Relaxed structures: P63/mmc NiSb(10-10) on Pm-3m LaAlO3(110)

1 cell of NiSb(10-10) on 1 of LaAlO3(110), with [1-210] along [001]; the film is strained by +4.6% and −3.6% in the plane and −0.3% along its normal. The learned potential PET-MAD placed the film on the substrate, for up to three pairs of terminations. DFT then relaxed up to 6 Å on each side of the interface, with the rest of the substrate held and the rest of the film rigid, and the same atoms of each slab alone.

The interface (7 Al, 7 La, 8 Ni, 21 O and 8 Sb atoms), relaxed in r2SCAN+rVV10:
51
Lattice="3.7748 0 0 0 5.3384 0 0 0 46.08" pbc="T T F"
O 1.888 4.324 7.059
O 0.001 2.528 7.959
La 0.001 5.275 8.023
Al 1.889 2.824 8.133
O 1.889 1.278 9.267
O 1.887 3.895 9.585
O 0 0.019 10.743
Al 1.888 0.003 10.742
La 3.773 2.647 10.768
O 1.888 1.38 12.036
O 1.89 4.064 12.151
La 0 0 13.419
O 0 2.669 13.419
Al 1.887 2.669 13.419
O 1.887 1.335 14.753
O 1.887 4.004 14.753
O 0 0 16.088
Al 1.887 0 16.088
La 0 2.669 16.088
O 1.887 1.335 17.423
O 1.887 4.004 17.423
La 0 0 18.757
O 0 2.669 18.757
Al 1.887 2.669 18.757
O 1.887 4.064 20.032
O 1.887 1.389 20.164
O 0 0.017 21.446
La 0 2.651 21.413
Al 1.888 5.329 21.448
O 1.887 3.886 22.604
O 1.887 1.194 22.962
O 0 2.602 24.041
Al 1.887 2.748 23.993
La 0 5.264 24.226
O 1.887 4.157 25.208
Sb 1.887 2.241 26.844
Ni 0 0.993 28.035
Ni 0 3.531 28.041
Sb 1.887 4.932 28.961
Sb 0 2.242 30.232
Ni 1.888 0.898 31.324
Ni 1.888 3.593 31.297
Sb 0 4.908 32.461
Sb 1.888 2.239 33.547
Ni 0 0.917 34.687
Ni 0 3.56 34.687
Sb 1.887 4.908 35.765
Sb 3.774 2.237 37.005
Ni 1.887 0.848 37.934
Ni 1.886 3.626 37.932
Sb 0.001 4.906 39.144

The strained slab of P63/mmc NiSb(10-10) alone (8 Ni and 8 Sb atoms), relaxed in r2SCAN+rVV10:
16
Lattice="3.7748 0 0 0 5.3384 0 0 0 25.6" pbc="T T F"
Sb 1.885 1.798 6.656
Ni 3.772 0.516 7.844
Ni 3.773 3.079 7.844
Sb 1.885 4.467 8.763
Sb 3.773 1.798 10.01
Ni 1.886 0.451 11.111
Ni 1.886 3.145 11.111
Sb 3.773 4.467 12.256
Sb 1.886 1.798 13.342
Ni 3.773 0.477 14.481
Ni 3.773 3.119 14.482
Sb 1.885 4.467 15.56
Sb 3.772 1.797 16.8
Ni 1.885 0.407 17.729
Ni 1.884 3.186 17.727
Sb 3.774 4.465 18.939
